Relaxed structures from a DFT study of SiMe3(OMe) adsorbed on amorphous SiO2 with 4.1 Si-CH3 per nm²

They can include metastable forms and reference structures, such as a clean host or a free molecule. Learned potentials proposed many of the starting structures, and made any amorphous part.

A slab (C10H36O55Si30), relaxed in r2SCAN+rVV10 with the first 34 atoms held:
131
Lattice="12.0481 0 0 -0.1842 12.0409 0 0 0 32" pbc="T T F"
H 6.495 8.504 5
H 1.397 2.37 5.221
H 5.891 4.253 5.189
H 11.44 11.547 5.236
O 0.269 11.591 5.618
O 0.771 2.226 5.933
O 8.161 3.645 6.092
H 10.633 4.226 6.212
Si 6.606 3.958 6.436
Si 6.571 8.685 6.449
Si 0.771 0.764 6.654
O 7.192 10.182 6.744
H 2.94 4.14 6.884
Si 9.444 3.98 7.027
O 5.941 2.668 7.147
O 7.549 7.546 7.092
O 5.076 8.57 7.086
O 2.237 0.405 7.21
O 6.488 5.182 7.481
O 9.145 0.083 7.704
O 11.695 0.874 7.784
O 9.067 5.368 7.81
O 3.884 10.753 7.875
O 9.703 2.679 7.951
Si 7.654 6.183 7.968
Si 7.948 10.878 8
Si 3.326 0.06 8.346
Si 10.2 1.178 8.301
Si 4.285 9.267 8.312
O 8.806 9.659 8.647
O 2.967 8.441 8.835
O 6.863 11.426 9.101
O 5.329 9.28 9.562
O 2.308 11.819 9.685
Si 2.994 4.305 8.335
O 2.982 5.898 8.496
O 4.47 1.165 8.661
Si 5.359 2.52 8.671
O 4.361 3.743 8.988
O 1.768 3.627 9.159
O 7.317 6.458 9.524
Si 2.842 7.037 9.603
O 6.508 2.64 9.829
O 10.345 1.081 9.899
Si 9.222 9.477 10.202
O 1.412 6.838 10.348
O 10.714 10.014 10.415
O 11.705 3.265 10.592
O 4.135 7.04 10.599
Si 1.272 3.341 10.675
O 9.032 7.966 10.718
Si 7.114 11.46 10.712
O 9.032 3.142 10.823
Si 10.445 2.317 10.944
Si 4.975 8.41 10.921
O 7.95 0.844 11.011
Si 7.587 2.404 11.025
Si 7.687 7.091 10.962
Si 2.024 0.329 11.125
O 8.21 10.356 11.093
O 1.981 1.964 11.205
O 0.335 11.862 11.323
O 6.415 7.972 11.515
O 1.642 4.607 11.661
Si 11.492 10.585 11.708
Si 1.16 6.167 11.809
O 3.974 9.276 11.85
O 5.904 11.262 11.766
O 8.008 5.984 12.072
O 0.415 9.357 12.12
H 4.165 3.627 12.266
O 2.783 11.683 12.254
O 10.748 1.738 12.412
O 7.099 2.687 12.549
H 5.556 4.69 12.548
O 11.718 6.215 12.454
O 1.961 7.189 12.815
O 10.457 11.133 12.842
Si 3.384 10.33 12.936
C 4.618 4.331 12.97
H 10.394 4.36 13.15
H 3.946 5.187 13.094
H 8.907 3.5 13.289
Si 1.183 8.562 13.303
Si 5.998 11.22 13.432
Si 10.317 0.583 13.473
Si 8.552 5.882 13.619
O 8.736 0.83 13.729
C 9.479 4.292 13.739
H 8.287 10.274 13.693
H 1.743 3.407 13.829
H 7.015 9.065 13.752
Si 7.4 1.775 13.905
O 9.692 7.043 13.916
O 2.278 9.589 13.867
O 6.206 0.692 13.992
Si 11.277 6.717 13.986
O 4.557 10.694 13.952
C 7.285 10.075 14.062
H 2.431 1.831 14.224
O 4.889 3.687 14.212
O 0.038 8.103 14.341
C 2.178 2.813 14.634
H 6.725 7.152 14.63
H 6.354 5.427 14.652
H 9.741 4.021 14.758
C 7.151 6.159 14.787
H 0.265 0.554 14.9
C 11.247 0.735 15.049
H 11.922 4.509 14.961
H 3.026 5.993 15.236
H 7.292 10.106 15.155
C 11.801 5.532 15.308
H 1.415 2.671 15.403
Si 3.703 3.591 15.366
H 11.128 1.727 15.487
C 7.529 2.645 15.523
H 7.121 3.651 15.523
H 0.708 5.871 15.709
H 7.496 6.109 15.823
H 10.695 12.039 15.766
H 8.561 2.671 15.869
C 3.382 5.314 16.015
H 11.083 5.531 16.132
H 6.956 2.053 16.237
H 4.641 1.53 16.352
H 4.306 5.736 16.419
C 4.317 2.498 16.74
H 2.644 5.308 16.821
H 5.14 2.945 17.299
H 3.5 2.318 17.444

A slab (C10H36O55Si30), relaxed in r2SCAN+rVV10 with the first 34 atoms held:
131
Lattice="12.0481 0 0 -0.1842 12.0409 0 0 0 32" pbc="T T F"
H 6.495 8.504 5
H 1.397 2.37 5.221
H 5.891 4.253 5.189
H 11.44 11.547 5.236
O 0.269 11.591 5.618
O 0.771 2.226 5.933
O 8.161 3.645 6.092
H 10.633 4.226 6.212
Si 6.606 3.958 6.436
Si 6.571 8.685 6.449
Si 0.771 0.764 6.654
O 7.192 10.182 6.744
H 2.94 4.14 6.884
Si 9.444 3.98 7.027
O 5.941 2.668 7.147
O 7.549 7.546 7.092
O 5.076 8.57 7.086
O 2.237 0.405 7.21
O 6.488 5.182 7.481
O 9.145 0.083 7.704
O 11.695 0.874 7.784
O 9.067 5.368 7.81
O 3.884 10.753 7.875
O 9.703 2.679 7.951
Si 7.654 6.183 7.968
Si 7.948 10.878 8
Si 3.326 0.06 8.346
Si 10.2 1.178 8.301
Si 4.285 9.267 8.312
O 8.806 9.659 8.647
O 2.967 8.441 8.835
O 6.863 11.426 9.101
O 5.329 9.28 9.562
O 2.308 11.819 9.685
Si 2.997 4.304 8.335
O 2.99 5.898 8.48
O 4.469 1.165 8.659
Si 5.357 2.518 8.666
O 4.365 3.744 8.986
O 1.778 3.626 9.169
O 7.331 6.455 9.527
Si 2.85 7.031 9.593
O 6.512 2.625 9.816
O 10.332 1.083 9.9
Si 9.224 9.483 10.203
O 1.42 6.821 10.333
O 10.706 10.041 10.432
O 11.707 3.266 10.581
O 4.146 7.029 10.583
Si 1.277 3.34 10.684
O 9.042 7.973 10.718
Si 7.106 11.454 10.711
O 9.017 3.139 10.823
Si 10.438 2.328 10.933
Si 4.982 8.398 10.916
Si 7.57 2.406 11.027
Si 7.704 7.086 10.966
Si 2.026 0.322 11.13
O 7.923 0.84 11.059
O 8.207 10.357 11.093
O 1.978 1.958 11.219
O 0.338 11.862 11.348
O 6.423 7.96 11.513
O 1.647 4.599 11.675
Si 11.466 10.606 11.738
O 5.887 11.22 11.746
Si 1.163 6.162 11.799
O 3.969 9.252 11.847
O 8.059 5.987 12.073
O 0.355 9.364 12.175
O 2.791 11.668 12.252
O 10.739 1.762 12.404
O 11.708 6.22 12.419
O 7.051 2.717 12.539
O 1.948 7.199 12.797
Si 3.381 10.307 12.932
O 10.423 11.181 12.858
H 10.397 4.319 13.137
H 8.936 3.426 13.294
Si 1.164 8.552 13.319
H 3.72 3.737 13.433
Si 5.997 11.187 13.407
Si 10.318 0.638 13.494
Si 8.564 5.825 13.626
C 9.49 4.233 13.736
H 7.087 9.062 13.729
H 8.31 10.32 13.703
O 8.754 0.941 13.824
O 6.208 0.669 13.935
Si 7.356 1.801 13.894
H 3.742 2.031 13.928
O 2.268 9.582 13.866
O 4.564 10.662 13.945
Si 11.32 6.652 13.986
O 9.725 6.942 14.004
H 2.27 3.014 14.144
C 7.31 10.08 14.05
C 3.367 3.028 14.183
O 0.046 8.053 14.37
H 6.303 5.376 14.488
H 6.718 7.083 14.613
C 7.109 6.071 14.734
H 0.348 0.753 14.78
H 9.775 3.965 14.752
H -0.066 4.387 14.806
C 11.331 0.817 15.016
H 7.294 10.104 15.143
C -0.052 5.409 15.181
H 0.987 5.674 15.387
H 11.143 1.778 15.498
C 7.174 2.728 15.466
H 6.179 3.176 15.501
O 3.839 3.449 15.455
H 11.102 0.028 15.735
H 7.913 3.496 15.664
H 7.364 5.938 15.787
H 3.014 0.38 15.899
H 11.461 5.43 16.133
H 4.721 0.595 16.248
H 7.228 1.986 16.268
H 0.992 2.689 16.493
C 3.716 0.81 16.618
Si 3.45 2.641 16.849
C 1.668 2.966 17.304
H 1.502 4.021 17.531
H 3.58 0.274 17.561
H 5.614 3.085 17.986
H 1.379 2.382 18.182
C 4.57 3.35 18.156
H 4.498 4.44 18.169
H 4.288 2.986 19.147

A slab (C10H36O55Si30), relaxed in r2SCAN+rVV10 with the first 34 atoms held:
131
Lattice="12.0481 0 0 -0.1842 12.0409 0 0 0 32" pbc="T T F"
H 6.495 8.504 5
H 1.397 2.37 5.221
H 5.891 4.253 5.189
H 11.44 11.547 5.236
O 0.269 11.591 5.618
O 0.771 2.226 5.933
O 8.161 3.645 6.092
H 10.633 4.226 6.212
Si 6.606 3.958 6.436
Si 6.571 8.685 6.449
Si 0.771 0.764 6.654
O 7.192 10.182 6.744
H 2.94 4.14 6.884
Si 9.444 3.98 7.027
O 5.941 2.668 7.147
O 7.549 7.546 7.092
O 5.076 8.57 7.086
O 2.237 0.405 7.21
O 6.488 5.182 7.481
O 9.145 0.083 7.704
O 11.695 0.874 7.784
O 9.067 5.368 7.81
O 3.884 10.753 7.875
O 9.703 2.679 7.951
Si 7.654 6.183 7.968
Si 7.948 10.878 8
Si 3.326 0.06 8.346
Si 10.2 1.178 8.301
Si 4.285 9.267 8.312
O 8.806 9.659 8.647
O 2.967 8.441 8.835
O 6.863 11.426 9.101
O 5.329 9.28 9.562
O 2.308 11.819 9.685
Si 2.997 4.304 8.335
O 2.99 5.898 8.48
O 4.469 1.165 8.659
Si 5.356 2.518 8.666
O 4.365 3.744 8.986
O 1.778 3.626 9.169
O 7.331 6.454 9.528
Si 2.85 7.031 9.594
O 6.513 2.624 9.814
O 10.333 1.083 9.9
Si 9.223 9.483 10.203
O 1.42 6.82 10.334
O 10.705 10.042 10.433
O 11.708 3.267 10.582
O 4.146 7.03 10.583
Si 1.278 3.34 10.685
O 9.043 7.973 10.717
Si 7.106 11.455 10.711
O 9.018 3.14 10.821
Si 10.439 2.329 10.933
Si 4.982 8.398 10.917
Si 7.571 2.406 11.025
Si 7.705 7.085 10.966
Si 2.025 0.321 11.13
O 7.925 0.84 11.059
O 8.205 10.356 11.093
O 1.977 1.957 11.219
O 0.337 11.861 11.349
O 6.424 7.959 11.513
O 1.65 4.599 11.676
Si 11.463 10.606 11.74
O 5.886 11.224 11.747
Si 1.165 6.161 11.8
O 3.972 9.252 11.849
O 8.062 5.988 12.073
O 0.35 9.364 12.18
O 2.791 11.666 12.25
O 10.739 1.764 12.404
O 11.712 6.215 12.424
O 7.05 2.718 12.536
O 1.95 7.201 12.796
Si 3.382 10.307 12.932
O 10.42 11.183 12.858
H 10.398 4.319 13.143
H 8.935 3.428 13.293
Si 1.164 8.551 13.321
H 3.646 3.544 13.38
Si 5.995 11.191 13.409
Si 10.316 0.64 13.494
Si 8.566 5.827 13.627
C 9.489 4.233 13.739
H 7.085 9.066 13.725
H 8.308 10.325 13.707
O 8.753 0.946 13.827
O 6.207 0.672 13.937
Si 7.354 1.805 13.893
O 2.268 9.582 13.866
O 4.561 10.667 13.947
H 3.676 1.881 14.001
Si 11.324 6.649 13.99
O 9.729 6.941 14.007
C 7.307 10.083 14.051
H 2.204 2.877 14.159
C 3.301 2.893 14.185
O 0.05 8.049 14.375
H 6.3 5.391 14.482
H 6.727 7.095 14.612
C 7.109 6.079 14.732
H 0.346 0.738 14.782
H 9.77 3.964 14.755
H 11.98 4.383 14.822
C 11.329 0.818 15.016
H 7.289 10.102 15.143
C -0.051 5.407 15.189
O 3.785 3.41 15.416
H 0.99 5.671 15.391
H 11.153 1.787 15.488
C 7.162 2.74 15.458
H 6.164 3.184 15.479
H 11.089 0.039 15.742
H 7.894 3.515 15.655
H 7.361 5.943 15.786
H 3.172 0.332 16.083
H 11.464 5.438 16.142
H 7.213 2.008 16.269
H 4.866 0.679 16.385
H 1.009 2.51 16.574
C 3.855 0.854 16.759
Si 3.471 2.677 16.868
C 1.678 2.908 17.338
H 1.438 3.964 17.478
H 3.767 0.378 17.738
H 5.618 3.372 17.909
C 4.559 3.552 18.099
H 4.391 4.631 18.053
H 1.453 2.386 18.272
H 4.339 3.224 19.117

A slab (C10H36O55Si30), relaxed in r2SCAN+rVV10 with the first 34 atoms held:
131
Lattice="12.0481 0 0 -0.1842 12.0409 0 0 0 32" pbc="T T F"
H 6.495 8.504 5
H 1.397 2.37 5.221
H 5.891 4.253 5.189
H 11.44 11.547 5.236
O 0.269 11.591 5.618
O 0.771 2.226 5.933
O 8.161 3.645 6.092
H 10.633 4.226 6.212
Si 6.606 3.958 6.436
Si 6.571 8.685 6.449
Si 0.771 0.764 6.654
O 7.192 10.182 6.744
H 2.94 4.14 6.884
Si 9.444 3.98 7.027
O 5.941 2.668 7.147
O 7.549 7.546 7.092
O 5.076 8.57 7.086
O 2.237 0.405 7.21
O 6.488 5.182 7.481
O 9.145 0.083 7.704
O 11.695 0.874 7.784
O 9.067 5.368 7.81
O 3.884 10.753 7.875
O 9.703 2.679 7.951
Si 7.654 6.183 7.968
Si 7.948 10.878 8
Si 3.326 0.06 8.346
Si 10.2 1.178 8.301
Si 4.285 9.267 8.312
O 8.806 9.659 8.647
O 2.967 8.441 8.835
O 6.863 11.426 9.101
O 5.329 9.28 9.562
O 2.308 11.819 9.685
Si 2.995 4.306 8.335
O 2.995 5.9 8.479
O 4.47 1.164 8.659
Si 5.354 2.519 8.663
O 4.363 3.743 8.986
O 1.776 3.631 9.169
O 7.333 6.456 9.528
Si 2.853 7.03 9.594
O 6.517 2.634 9.802
O 10.334 1.084 9.901
Si 9.227 9.49 10.204
O 1.423 6.81 10.334
O 10.707 10.049 10.442
O 11.711 3.265 10.587
O 4.147 7.033 10.585
Si 1.282 3.334 10.686
O 9.045 7.979 10.717
Si 7.106 11.458 10.71
O 9.021 3.14 10.827
Si 10.443 2.327 10.938
Si 4.982 8.402 10.92
Si 7.569 2.413 11.015
Si 7.707 7.092 10.963
Si 2.033 0.316 11.136
O 7.918 0.847 11.05
O 8.209 10.363 11.094
O 1.979 1.951 11.212
O 0.348 11.85 11.364
O 6.427 7.962 11.514
O 1.657 4.588 11.683
O 5.89 11.223 11.749
Si 1.173 6.149 11.8
Si 11.464 10.606 11.756
O 3.979 9.256 11.856
O 8.071 5.996 12.071
O 0.335 9.35 12.197
O 2.81 11.665 12.244
O 10.743 1.761 12.41
O 11.722 6.204 12.432
O 7.029 2.73 12.52
O 1.959 7.189 12.794
Si 3.386 10.312 12.944
O 10.422 11.188 12.873
H 10.398 4.314 13.135
H 8.926 3.436 13.28
Si 1.172 8.538 13.32
Si 5.998 11.191 13.409
Si 10.298 0.646 13.501
Si 8.579 5.835 13.62
C 9.488 4.233 13.731
H 7.1 9.078 13.735
H 8.32 10.339 13.704
O 8.723 0.95 13.784
O 6.19 0.678 13.931
Si 7.335 1.811 13.87
H 3.988 1.996 13.904
O 2.279 9.562 13.86
Si 11.337 6.636 13.998
O 9.744 6.941 14.012
O 4.575 10.652 13.957
H 2.365 2.672 14.057
C 7.321 10.097 14.055
O 0.076 8.026 14.391
H 6.309 5.416 14.452
C 3.305 2.502 14.589
H 6.745 7.116 14.597
H 9.767 3.955 14.744
C 7.118 6.097 14.72
H 3.722 3.484 14.829
H -0.038 4.366 14.794
H 0.242 0.701 14.943
C 11.214 0.839 15.072
H 7.307 10.123 15.148
C -0.062 5.377 15.197
C 7.167 2.754 15.439
H 11.037 1.831 15.495
H 6.144 3.127 15.521
H 0.96 5.66 15.458
O 2.286 0.098 15.577
H 7.849 3.584 15.575
H 10.872 0.101 15.802
H 7.358 5.956 15.776
Si 3.001 1.491 16.118
H 11.407 5.363 16.123
H 0.959 10.507 16.052
H 7.318 2.045 16.256
H 5.251 0.512 16.428
C 1.791 11.078 16.465
H 2.647 10.407 16.573
H 0.937 2.728 16.752
C 4.543 1.04 17.069
C 1.846 2.412 17.268
H 5.04 1.92 17.482
H 1.498 11.446 17.456
H 2.335 3.311 17.654
H 4.29 0.386 17.908
H 1.55 1.81 18.13
